Relaxed structures from a DFT study of Ga substituting for Al at the Σ5 (210)[001] symmetric tilt grain boundary in fcc Al; one Ga atom per 0.18 nm² of boundary, pulled along its normal at 0 K with the lateral lattice held, 32-site bicrystal 4.0 Å across at its narrowest with boundaries 15 Å apart

They can include metastable forms, forms that only their symmetry keeps from distorting, and reference structures, such as a clean host or a free molecule. Many lattices were held, and may come from another functional. Learned potentials proposed many of the starting structures, and made any amorphous part.

A periodic cell (30 Al and 2 Ga atoms), relaxed in r2SCAN with the lattice held, which leaves a tensile stress of 0.3 GPa along z:
32
Lattice="3.9887 0 0 -1.9943 4.4595 0 0 0 29.5203" pbc="T T T"
Ga 1.992 3.61 1.275
Al -0.003 1.813 1.947
Al 1.992 0.05 2.894
Al 1.991 2.683 3.834
Al -0.003 0.92 4.688
Al -0.003 3.588 5.585
Al 1.991 1.791 6.49
Al 3.984 0.004 7.387
Al -0.005 2.676 8.285
Al 1.989 0.878 9.189
Al 1.989 3.547 10.087
Al -0.005 1.784 10.941
Al -0.005 4.416 11.88
Al 1.99 2.653 12.827
Ga -0.004 0.855 13.5
Al 0 3.502 14.806
Al 0.001 0.893 16.004
Al 1.995 2.686 16.713
Al 0.001 4.459 17.649
Al 0.001 1.807 18.587
Al 1.995 3.571 19.448
Al 1.995 0.891 20.35
Al 0 2.68 21.249
Al 0 0 22.147
Al 1.995 1.78 23.045
Al 0 3.57 23.945
Al 0 0.889 24.846
Al 1.993 2.653 25.707
Al 1.994 0.001 26.646
Al -0.002 1.774 27.581
Al 1.993 3.567 28.291
Al 1.991 0.958 29.489

A periodic cell (30 Al and 2 Ga atoms), relaxed in r2SCAN with the lattice held, which leaves a tensile stress of 3.6 GPa along z:
32
Lattice="3.9887 0 0 -1.9943 4.4595 0 0 0 30.4059" pbc="T T T"
Ga 1.991 3.599 1.3
Al -0.002 1.789 2.057
Al 1.993 0.019 3.011
Al 1.994 2.666 3.962
Al 0 0.9 4.85
Al 0.001 3.573 5.764
Al 1.995 1.783 6.684
Al 1.995 4.456 7.608
Al 0 2.671 8.532
Al 1.995 0.881 9.452
Al 1.996 3.554 10.366
Al 0.002 1.788 11.254
Al 0.003 4.436 12.205
Al 1.997 2.665 13.159
Ga 0.005 0.855 13.916
Al 0.003 3.483 15.262
Al 0.001 0.885 16.486
Al 1.995 2.688 17.259
Al 1.994 0.004 18.208
Al -0.001 1.8 19.157
Al 1.992 3.568 20.053
Al 1.992 0.89 20.969
Al -0.003 2.675 21.887
Al 1.991 4.459 22.811
Al 1.99 1.783 23.735
Al -0.005 3.569 24.653
Al -0.006 0.891 25.569
Al 1.988 2.659 26.466
Al -0.007 4.454 27.415
Al -0.008 1.771 28.364
Al 1.986 3.575 29.137
Al 1.986 0.975 30.36

A periodic cell (30 Al and 2 Ga atoms), relaxed in r2SCAN with the lattice held, which leaves a tensile stress of 6.2 GPa along z:
32
Lattice="3.9887 0 0 -1.9943 4.4595 0 0 0 31.2915" pbc="T T T"
Ga 1.986 3.613 1.324
Al -0.006 1.792 2.163
Al 1.988 0.009 3.132
Al 1.99 2.668 4.094
Al -0.004 0.9 5.012
Al -0.002 3.579 5.944
Al 1.992 1.792 6.88
Al -0.002 0.007 7.827
Al -0.001 2.681 8.774
Al 1.994 0.894 9.71
Al 1.995 3.573 10.641
Al 0.001 1.805 11.56
Al 1.998 0.004 12.521
Al 1.998 2.68 13.492
Ga 0.006 0.857 14.332
Al 0.006 3.46 15.734
Al 0.007 0.868 16.974
Al 2 2.682 17.805
Al 2 0.006 18.772
Al 0.003 1.794 19.728
Al 1.998 3.565 20.66
Al 1.996 0.89 21.588
Al 0.001 2.677 22.526
Al 0 0.006 23.473
Al 1.994 1.794 24.421
Al -0.001 3.582 25.358
Al -0.002 0.906 26.288
Al 1.992 2.678 27.218
Al 1.99 0.006 28.175
Al -0.005 1.79 29.141
Al 1.989 3.603 29.974
Al 1.988 1.01 31.215

A periodic cell (30 Al and 2 Ga atoms), relaxed in r2SCAN with the lattice held, which leaves a tensile stress of 8.0 GPa along z:
32
Lattice="3.9887 0 0 -1.9943 4.4595 0 0 0 32.1771" pbc="T T T"
Ga 1.996 3.642 1.328
Al 0.002 1.8 2.254
Al 0.003 4.454 3.263
Al 1.998 2.657 4.23
Al 0.004 0.892 5.184
Al 0.004 3.577 6.133
Al 1.999 1.795 7.084
Al 0.004 0.011 8.049
Al 0.005 2.687 9.014
Al 2 0.906 9.964
Al 2 3.591 10.915
Al 0.006 1.827 11.866
Al 2.002 0.032 12.836
Al 2.003 2.689 13.842
Ga 0.01 0.852 14.764
Al 0.006 3.417 16.289
Al 0.005 0.819 17.48
Al 1.998 2.639 18.371
Al 0.003 4.432 19.343
Al 0.001 1.761 20.316
Al 1.995 3.542 21.272
Al 1.993 0.871 22.216
Al -0.002 2.666 23.169
Al 3.987 0.002 24.134
Al 1.993 1.798 25.098
Al -0.003 3.593 26.052
Al -0.004 0.923 26.996
Al 1.99 2.704 27.952
Al 1.988 0.033 28.925
Al -0.006 1.827 29.896
Al 1.986 3.649 30.789
Al 1.987 1.054 31.976

A periodic cell (30 Al and 2 Ga atoms), relaxed in r2SCAN with the lattice held, which leaves a tensile stress of 6.5 GPa along z:
32
Lattice="3.9887 0 0 -1.9943 4.4595 0 0 0 33.0627" pbc="T T T"
Ga -0.932 2.648 1.466
Al 1.061 0.826 2.29
Al 1.061 3.493 3.365
Al 3.057 1.686 4.229
Al -0.932 4.39 5.206
Al 1.063 2.595 6.131
Al 3.057 0.816 7.081
Al -0.93 3.471 8.015
Al 1.065 1.68 8.977
Al 1.065 4.346 9.901
Al -0.928 2.559 10.84
Al 1.066 0.8 11.786
Al 1.066 3.476 12.721
Al 3.063 1.684 13.636
Ga -0.929 4.309 14.64
Al -0.931 4.393 17.462
Al 3.06 1.75 18.44
Al 1.066 3.54 19.373
Al 1.066 0.859 20.294
Al -0.929 2.624 21.254
Al 1.066 4.411 22.195
Al 1.065 1.742 23.118
Al -0.929 3.539 24.063
Al 3.059 0.877 25.011
Al 1.064 2.673 25.964
Al 1.064 0.01 26.904
Al 3.058 1.797 27.828
Al 1.064 3.581 28.765
Al 1.064 0.888 29.73
Al -0.932 2.668 30.643
Al 3.058 0.001 31.568
Al 1.065 1.852 32.616

A periodic cell (30 Al and 2 Ga atoms), relaxed in r2SCAN with the lattice held, which leaves a tensile stress of 5.7 GPa along z:
32
Lattice="3.9887 0 0 -1.9943 4.4595 0 0 0 32.6199" pbc="T T T"
Ga 1.074 0.159 1.857
Al 1.07 2.785 2.81
Al 3.066 1 3.717
Al -0.924 3.673 4.645
Al 1.071 1.916 5.584
Al 3.066 0.128 6.51
Al -0.924 2.794 7.43
Al 1.071 1.002 8.383
Al 1.072 3.66 9.311
Al 3.066 1.879 10.249
Al 1.072 0.085 11.168
Al 1.072 2.785 12.131
Al 3.066 0.979 12.996
Al -0.923 3.646 14.047
Ga 1.07 1.815 14.877
Al -0.933 2.64 16.737
Al 3.053 0.028 17.749
Al 1.06 1.815 18.669
Al -0.936 3.595 19.579
Al 3.053 0.903 20.536
Al 1.059 2.685 21.465
Al 1.058 0.012 22.383
Al 3.053 1.808 23.316
Al 1.059 3.602 24.262
Al 1.059 0.938 25.2
Al -0.935 2.733 26.14
Al 3.053 0.065 27.056
Al 1.059 1.851 27.991
Al -0.935 3.615 28.939
Al 3.053 0.935 29.862
Al 1.06 2.72 30.785
Al 1.062 0.074 31.736

A periodic cell (30 Al and 2 Ga atoms), relaxed in r2SCAN with the lattice held, which leaves a tensile stress of 8.3 GPa along z:
32
Lattice="3.9887 0 0 -1.9943 4.4595 0 0 0 32.3985" pbc="T T T"
Ga 2.001 3.649 1.32
Al 0.003 1.804 2.285
Al 0.005 4.456 3.292
Al 2.001 2.662 4.262
Al 0.005 0.898 5.221
Al 0.005 3.587 6.177
Al 2.001 1.807 7.127
Al 0.007 0.024 8.095
Al 0.006 2.701 9.063
Al 2.001 0.92 10.014
Al 2.002 3.608 10.97
Al 0.007 1.844 11.928
Al 2.003 0.049 12.897
Al 2.004 2.701 13.912
Ga 0.007 0.859 14.859
Al 0.004 3.401 16.445
Al 0.004 0.799 17.599
Al 1.997 2.623 18.512
Al 0.003 4.42 19.482
Al 0.001 1.749 20.459
Al 1.995 3.533 21.422
Al 1.994 0.864 22.368
Al -0.001 2.66 23.326
Al 1.993 4.458 24.291
Al 1.994 1.796 25.259
Al -0.001 3.593 26.214
Al -0.002 0.924 27.163
Al 1.992 2.708 28.123
Al 1.991 0.037 29.101
Al -0.004 1.834 30.069
Al 1.989 3.656 30.981
Al 1.991 1.055 32.135

A periodic cell (30 Al and 2 Ga atoms), relaxed in PBEsol with the lattice held, which leaves a tensile stress of 0.7 GPa along z:
32
Lattice="4.0162 0 0 -2.0081 4.4903 0 0 0 29.7243" pbc="T T T"
Ga 2.007 3.628 1.281
Al -0.001 1.825 1.906
Al 2.008 0.05 2.901
Al 2.008 2.694 3.845
Al 0 0.921 4.704
Al 0 3.604 5.613
Al 2.008 1.792 6.526
Al 2.008 4.482 7.43
Al 0 2.681 8.333
Al 2.008 0.869 9.247
Al 2.009 3.551 10.156
Al 0.001 1.779 11.015
Al 0.002 4.423 11.957
Al 2.01 2.648 12.955
Ga 0.004 0.845 13.577
Al -0.002 3.564 14.891
Al -0.007 0.93 16.096
Al 2.003 2.727 16.785
Al 2.001 0.017 17.754
Al -0.006 1.836 18.699
Al 2.002 3.605 19.566
Al 2.003 0.905 20.477
Al -0.005 2.704 21.386
Al 4.011 0.002 22.291
Al 2.004 1.791 23.196
Al -0.004 3.59 24.105
Al -0.004 0.89 25.016
Al 2.004 2.659 25.883
Al -0.004 4.479 26.827
Al -0.004 1.769 27.798
Al 2.004 3.567 28.485
Al 2.004 0.926 29.691

A periodic cell (30 Al and 2 Ga atoms), relaxed in PBEsol with the lattice held, which leaves a tensile stress of 3.4 GPa along z:
32
Lattice="4.0162 0 0 -2.0081 4.4903 0 0 0 30.616" pbc="T T T"
Ga 1.992 3.636 1.305
Al -0.013 1.82 2.013
Al 1.995 0.037 3.015
Al 1.998 2.696 3.969
Al -0.011 0.919 4.865
Al -0.009 3.605 5.791
Al 1.999 1.8 6.721
Al 1.999 4.49 7.652
Al -0.009 2.69 8.584
Al 1.999 0.884 9.513
Al 2.001 3.57 10.439
Al -0.007 1.793 11.335
Al -0.005 4.452 12.29
Al 2.003 2.669 13.291
Ga -0.003 0.854 14.001
Al -0.004 3.534 15.345
Al -0.004 0.908 16.582
Al 2.003 2.717 17.331
Al 2.002 0.011 18.315
Al -0.006 1.82 19.27
Al 2.001 3.594 20.175
Al 2.001 0.898 21.1
Al -0.008 2.694 22.029
Al 1.999 4.489 22.961
Al 1.999 1.792 23.893
Al -0.01 3.589 24.821
Al -0.011 0.892 25.747
Al 1.997 2.667 26.652
Al -0.012 4.476 27.607
Al -0.012 1.77 28.59
Al 1.995 3.578 29.34
Al 1.993 0.953 30.576

A periodic cell (30 Al and 2 Ga atoms), relaxed in PBEsol with the lattice held, which leaves a tensile stress of 5.6 GPa along z:
32
Lattice="4.0162 0 0 -2.0081 4.4903 0 0 0 31.5077" pbc="T T T"
Ga 1.983 3.634 1.328
Al -0.022 1.81 2.117
Al 1.986 0.017 3.128
Al 1.989 2.686 4.096
Al -0.02 0.905 5.028
Al -0.018 3.596 5.973
Al 1.991 1.793 6.921
Al 1.991 4.483 7.879
Al -0.017 2.683 8.837
Al 1.992 0.88 9.785
Al 1.994 3.572 10.731
Al -0.015 1.791 11.66
Al -0.011 4.461 12.628
Al 1.998 2.667 13.64
Ga -0.007 0.844 14.429
Al -0.002 3.506 15.808
Al 0.001 0.887 17.072
Al 2.007 2.706 17.878
Al 2.007 0.006 18.876
Al -0.003 1.81 19.842
Al 2.006 3.588 20.784
Al 2.004 0.894 21.722
Al -0.004 2.693 22.674
Al 4.01 0.002 23.633
Al 2.003 1.8 24.589
Al -0.007 3.598 25.541
Al -0.008 0.904 26.48
Al 2 2.683 27.422
Al -0.011 4.486 28.386
Al -0.013 1.786 29.386
Al 1.994 3.604 30.191
Al 1.992 0.983 31.456

A periodic cell (30 Al and 2 Ga atoms), relaxed in PBEsol with the lattice held, which leaves a tensile stress of 7.4 GPa along z:
32
Lattice="4.0162 0 0 -2.0081 4.4903 0 0 0 32.3994" pbc="T T T"
Ga 1.985 3.654 1.333
Al -0.019 1.819 2.194
Al 1.988 0.01 3.229
Al 1.992 2.683 4.215
Al -0.017 0.899 5.182
Al -0.015 3.595 6.146
Al 1.993 1.795 7.115
Al 1.993 4.485 8.094
Al -0.015 2.684 9.074
Al 1.994 0.884 10.043
Al 1.995 3.58 11.007
Al -0.014 1.796 11.974
Al -0.01 4.469 12.96
Al 1.999 2.661 13.995
Ga -0.007 0.826 14.857
Al 0.002 3.452 16.276
Al 0.002 0.835 17.561
Al 2.008 2.663 18.411
Al -0.001 4.465 19.431
Al -0.004 1.78 20.411
Al 2.003 3.566 21.387
Al 2.001 0.876 22.344
Al -0.009 2.679 23.315
Al 1.999 4.484 24.295
Al 1.998 1.798 25.274
Al -0.012 3.601 26.244
Al -0.014 0.912 27.202
Al 1.993 2.697 28.179
Al 1.991 0.012 29.158
Al -0.019 1.814 30.178
Al 1.988 3.642 31.029
Al 1.985 1.027 32.315

A periodic cell (30 Al and 2 Ga atoms), relaxed in PBEsol with the lattice held, which leaves a tensile stress of 8.2 GPa along z:
32
Lattice="4.0162 0 0 -2.0081 4.4903 0 0 0 33.2912" pbc="T T T"
Ga 1.992 3.684 1.339
Al -0.013 1.835 2.274
Al 1.998 0.007 3.343
Al 1.999 2.678 4.348
Al -0.008 0.89 5.347
Al -0.007 3.587 6.333
Al 2.003 1.79 7.321
Al 2.004 4.481 8.314
Al -0.003 2.683 9.309
Al 2.007 0.887 10.296
Al 2.007 3.585 11.282
Al -0.001 1.795 12.28
Al 0.002 4.467 13.287
Al 2.011 2.639 14.352
Ga 0.005 0.79 15.29
Al 0.002 3.395 16.755
Al 0 0.784 18.047
Al 2.006 2.623 18.947
Al -0.004 4.44 19.985
Al -0.007 1.762 20.988
Al 2 3.559 21.997
Al 1.998 0.874 22.976
Al -0.011 2.681 23.965
Al 1.995 4.489 24.96
Al 1.995 1.807 25.954
Al -0.015 3.615 26.945
Al -0.016 0.93 27.921
Al 1.991 2.727 28.932
Al 1.988 0.049 29.935
Al -0.021 1.867 30.973
Al 1.984 3.705 31.872
Al 1.984 1.091 33.157

A periodic cell (30 Al and 2 Ga atoms), relaxed in PBEsol with the lattice held, which leaves a tensile stress of 8.9 GPa along z:
32
Lattice="4.0162 0 0 -2.0081 4.4903 0 0 0 34.1829" pbc="T T T"
Ga 2.001 3.704 1.339
Al -0.003 1.844 2.374
Al 2.008 0.007 3.461
Al 2.009 2.678 4.481
Al 0.003 0.885 5.502
Al 0.003 3.585 6.516
Al 2.014 1.791 7.521
Al -2 4.484 8.532
Al 0.008 2.688 9.538
Al 2.02 0.893 10.546
Al 2.019 3.592 11.558
Al 0.013 1.799 12.578
Al 0.014 4.473 13.599
Al 2.022 2.636 14.678
Ga 0.015 0.774 15.721
Al -0.01 3.367 17.285
Al -0.011 0.746 18.539
Al 1.995 2.588 19.495
Al -0.014 4.414 20.534
Al -0.014 1.738 21.566
Al 1.994 3.546 22.6
Al 1.992 0.863 23.603
Al -0.017 2.671 24.611
Al 1.99 4.479 25.624
Al 1.989 1.797 26.634
Al -0.02 3.604 27.645
Al -0.02 0.923 28.646
Al 1.987 2.731 29.683
Al 1.987 0.056 30.714
Al -0.023 1.881 31.753
Al 1.982 3.723 32.708
Al 1.985 1.104 33.969

A periodic cell (30 Al and 2 Ga atoms), relaxed in PBEsol with the lattice held, which leaves a tensile stress of 8.3 GPa along z:
32
Lattice="4.0162 0 0 -2.0081 4.4903 0 0 0 34.6288" pbc="T T T"
Ga 2.008 4.004 1.295
Al 0.006 2.035 2.621
Al 2.013 0.154 3.641
Al 2.011 2.802 4.655
Al 0.002 0.978 5.639
Al 0.001 3.647 6.653
Al 2.009 1.812 7.647
Al 2.007 4.462 8.637
Al -0.003 2.621 9.633
Al 2.005 0.786 10.623
Al 2.004 3.456 11.64
Al -0.005 1.633 12.622
Al -0.006 4.282 13.634
Al 2.002 2.402 14.66
Ga -0.009 0.439 15.989
Al -0.015 3.69 17.997
Al -0.012 1.017 18.934
Al 1.996 2.802 20.004
Al 1.996 0.109 20.93
Al -0.01 1.866 21.985
Al 2 3.654 22.977
Al 2 0.941 23.974
Al -0.008 2.721 24.964
Al 4.007 0.008 25.965
Al 1.999 1.785 26.968
Al -0.009 3.565 27.957
Al -0.008 0.852 28.954
Al 2.001 2.639 29.946
Al -0.006 4.398 30.998
Al -0.005 1.704 31.929
Al 2.002 3.49 32.993
Al 2.005 0.817 33.937

A periodic cell (30 Al and 2 Ga atoms), relaxed in RPBE with the lattice held, which leaves a tensile stress of 0.2 GPa along z:
32
Lattice="4.063 0 0 -2.0315 4.5425 0 0 0 30.0702" pbc="T T T"
Ga 2.027 3.657 1.286
Al -0.004 1.825 1.968
Al 2.028 0.037 2.956
Al 2.028 2.715 3.908
Al -0.003 0.922 4.776
Al -0.004 3.64 5.69
Al 2.028 1.809 6.61
Al 2.027 4.534 7.521
Al -0.004 2.715 8.433
Al 2.026 0.884 9.353
Al 2.026 3.602 10.267
Al -0.005 1.809 11.135
Al -0.007 4.487 12.086
Al 2.026 2.698 13.076
Ga -0.005 0.866 13.757
Al -0.002 3.56 15.088
Al -0.003 0.906 16.318
Al 2.029 2.73 17.007
Al -0.003 4.535 17.985
Al -0.003 1.838 18.939
Al 2.028 3.631 19.81
Al 2.028 0.903 20.728
Al -0.003 2.727 21.645
Al 2.028 4.541 22.556
Al 2.028 1.812 23.467
Al -0.003 3.637 24.384
Al -0.003 0.909 25.302
Al 2.028 2.702 26.173
Al 2.028 0.005 27.127
Al -0.005 1.809 28.106
Al 2.027 3.633 28.794
Al 2.027 0.975 30.024

A periodic cell (30 Al and 2 Ga atoms), relaxed in RPBE with the lattice held, which leaves a tensile stress of 2.6 GPa along z:
32
Lattice="4.063 0 0 -2.0315 4.5425 0 0 0 30.9723" pbc="T T T"
Ga 2.016 3.66 1.309
Al -0.012 1.814 2.081
Al 2.02 0.015 3.078
Al 2.022 2.708 4.038
Al -0.01 0.911 4.943
Al -0.008 3.633 5.874
Al 2.024 1.809 6.809
Al 2.024 4.533 7.747
Al -0.007 2.714 8.686
Al 2.026 0.89 9.62
Al 2.028 3.612 10.552
Al -0.004 1.813 11.456
Al -0.001 4.507 12.416
Al 2.031 2.707 13.412
Ga 0.002 0.861 14.184
Al 0 3.524 15.557
Al -0.003 0.879 16.812
Al 2.029 2.715 17.564
Al -0.004 4.525 18.555
Al -0.003 1.818 19.517
Al 2.028 3.616 20.427
Al 2.028 0.893 21.358
Al -0.004 2.717 22.295
Al 2.027 4.538 23.233
Al 2.028 1.816 24.17
Al -0.004 3.64 25.106
Al -0.005 0.917 26.038
Al 2.027 2.716 26.948
Al 2.027 0.008 27.909
Al -0.005 1.818 28.902
Al 2.026 3.654 29.654
Al 2.022 1.006 30.907

A periodic cell (30 Al and 2 Ga atoms), relaxed in RPBE with the lattice held, which leaves a tensile stress of 4.7 GPa along z:
32
Lattice="4.063 0 0 -2.0315 4.5425 0 0 0 31.8744" pbc="T T T"
Ga 2.022 3.666 1.322
Al -0.005 1.808 2.187
Al -0.003 4.539 3.196
Al 2.033 2.702 4.164
Al 0.001 0.903 5.103
Al 0.003 3.631 6.054
Al 2.035 1.811 7.005
Al -2.027 4.535 7.968
Al 0.005 2.717 8.932
Al 2.038 0.897 9.883
Al 2.041 3.625 10.833
Al 0.009 1.825 11.772
Al 0.013 4.53 12.742
Al 2.046 2.718 13.751
Ga 0.018 0.859 14.613
Al 0.004 3.491 16.043
Al 0 0.847 17.31
Al 2.031 2.691 18.121
Al -0.003 4.506 19.124
Al -0.003 1.793 20.096
Al 2.028 3.596 21.041
Al 2.026 0.876 21.985
Al -0.006 2.702 22.943
Al 2.025 4.528 23.905
Al 2.024 1.811 24.867
Al -0.009 3.638 25.824
Al -0.011 0.917 26.769
Al 2.021 2.72 27.714
Al 2.02 0.006 28.686
Al -0.012 1.822 29.689
Al 2.018 3.666 30.5
Al 2.019 1.025 31.768

A periodic cell (30 Al and 2 Ga atoms), relaxed in RPBE with the lattice held, which leaves a tensile stress of 6.2 GPa along z:
32
Lattice="4.063 0 0 -2.0315 4.5425 0 0 0 32.7765" pbc="T T T"
Ga 2.028 3.678 1.324
Al 0.002 1.804 2.288
Al 0.005 4.519 3.319
Al 2.04 2.688 4.299
Al 0.008 0.889 5.269
Al 0.009 3.624 6.239
Al 2.042 1.809 7.209
Al -2.021 4.533 8.193
Al 0.011 2.715 9.176
Al 2.044 0.9 10.146
Al 2.045 3.635 11.115
Al 0.013 1.836 12.087
Al 2.048 0.005 13.065
Al 2.049 2.719 14.099
Ga 0.018 0.843 15.066
Al -0.001 3.459 16.606
Al -0.003 0.809 17.832
Al 2.027 2.658 18.704
Al -0.006 4.483 19.708
Al -0.009 1.767 20.696
Al 2.022 3.581 21.667
Al 2.019 0.864 22.628
Al -0.014 2.697 23.601
Al 2.018 4.531 24.584
Al 2.017 1.822 25.565
Al -0.015 3.655 26.541
Al -0.018 0.939 27.5
Al 2.014 2.752 28.471
Al 2.01 0.037 29.458
Al -0.021 1.862 30.464
Al 2.008 3.711 31.334
Al 2.008 1.06 32.561

A periodic cell (30 Al and 2 Ga atoms), relaxed in RPBE with the lattice held, which leaves a tensile stress of 4.7 GPa along z:
32
Lattice="4.063 0 0 -2.0315 4.5425 0 0 0 33.6786" pbc="T T T"
Ga -0.961 4.507 1.938
Al 1.069 2.62 3.139
Al 3.105 0.789 4.033
Al -0.959 3.506 4.997
Al 1.073 1.688 5.953
Al 1.073 4.402 6.91
Al -0.959 2.556 7.852
Al 1.073 0.706 8.83
Al 1.074 3.399 9.775
Al 3.107 1.563 10.73
Al -0.957 4.283 11.676
Al 1.076 2.445 12.636
Al 3.108 0.605 13.602
Al -0.952 3.283 14.51
Ga 1.081 1.305 15.907
Al -0.955 3.1 17.287
Al 3.107 0.392 18.189
Al 1.076 2.194 19.163
Al -0.956 3.997 20.119
Al 3.107 1.243 21.078
Al 1.075 3.043 22.03
Al 1.073 0.305 22.97
Al 3.105 2.111 23.929
Al 1.072 3.922 24.889
Al 1.072 1.19 25.852
Al -0.959 3.002 26.809
Al 3.103 0.266 27.757
Al 1.071 2.069 28.702
Al -0.961 3.841 29.672
Al 3.102 1.098 30.611
Al 1.069 2.885 31.569
Al 1.07 0.163 32.51

A periodic cell (30 Al and 2 Ga atoms), relaxed in RPBE with the lattice held, which leaves a tensile stress of 5.9 GPa along z:
32
Lattice="4.063 0 0 -2.0315 4.5425 0 0 0 33.2275" pbc="T T T"
Ga -0.95 2.903 0.562
Al 1.086 1.767 2.415
Al 1.084 4.466 3.43
Al -0.947 2.654 4.399
Al 1.084 0.844 5.354
Al 1.084 3.595 6.357
Al 3.115 1.783 7.335
Al -0.949 4.506 8.295
Al 1.081 2.687 9.255
Al 3.112 0.875 10.233
Al -0.951 3.627 11.237
Al 1.08 1.816 12.189
Al 3.112 0.004 13.158
Al -0.954 2.703 14.181
Ga 1.078 1.67 16.08
Al -0.953 3.55 17.084
Al 3.112 0.843 18.155
Al 1.08 2.686 19.059
Al -0.951 4.489 20.072
Al 3.113 1.775 21.031
Al 1.079 3.595 22.005
Al 1.08 0.887 22.973
Al -0.952 2.718 23.952
Al 3.11 0.011 24.924
Al 1.078 1.847 25.896
Al -0.954 3.677 26.876
Al 3.109 0.968 27.843
Al 1.076 2.789 28.816
Al 1.077 0.073 29.776
Al 3.109 1.879 30.788
Al 1.077 3.72 31.697
Al 1.079 1.015 32.756

A periodic cell (30 Al and 2 Ga atoms), relaxed in RPBE with the lattice held, which leaves a tensile stress of 6.4 GPa along z:
32
Lattice="4.063 0 0 -2.0315 4.5425 0 0 0 33.002" pbc="T T T"
Ga 2.029 3.681 1.326
Al -0.001 1.802 2.32
Al 0.002 4.512 3.358
Al 2.034 2.681 4.34
Al 0.002 0.882 5.317
Al 0.001 3.617 6.293
Al 2.033 1.801 7.266
Al 2.032 4.526 8.253
Al 0 2.707 9.24
Al 2.032 0.892 10.212
Al 2.031 3.627 11.188
Al -0.001 1.827 12.166
Al 0 4.539 13.149
Al 2.034 2.706 14.185
Ga 0.003 0.828 15.182
Al 0.011 3.452 16.75
Al 0.01 0.802 17.966
Al 2.038 2.652 18.851
Al 0.004 4.479 19.855
Al 0 1.763 20.848
Al 2.029 3.579 21.825
Al 2.026 0.863 22.79
Al -0.008 2.698 23.768
Al 2.024 4.532 24.753
Al 2.022 1.824 25.74
Al -0.01 3.658 26.718
Al -0.015 0.942 27.683
Al 2.015 2.758 28.659
Al 2.01 0.041 29.653
Al -0.022 1.869 30.657
Al 2.006 3.719 31.543
Al 2.005 1.066 32.756
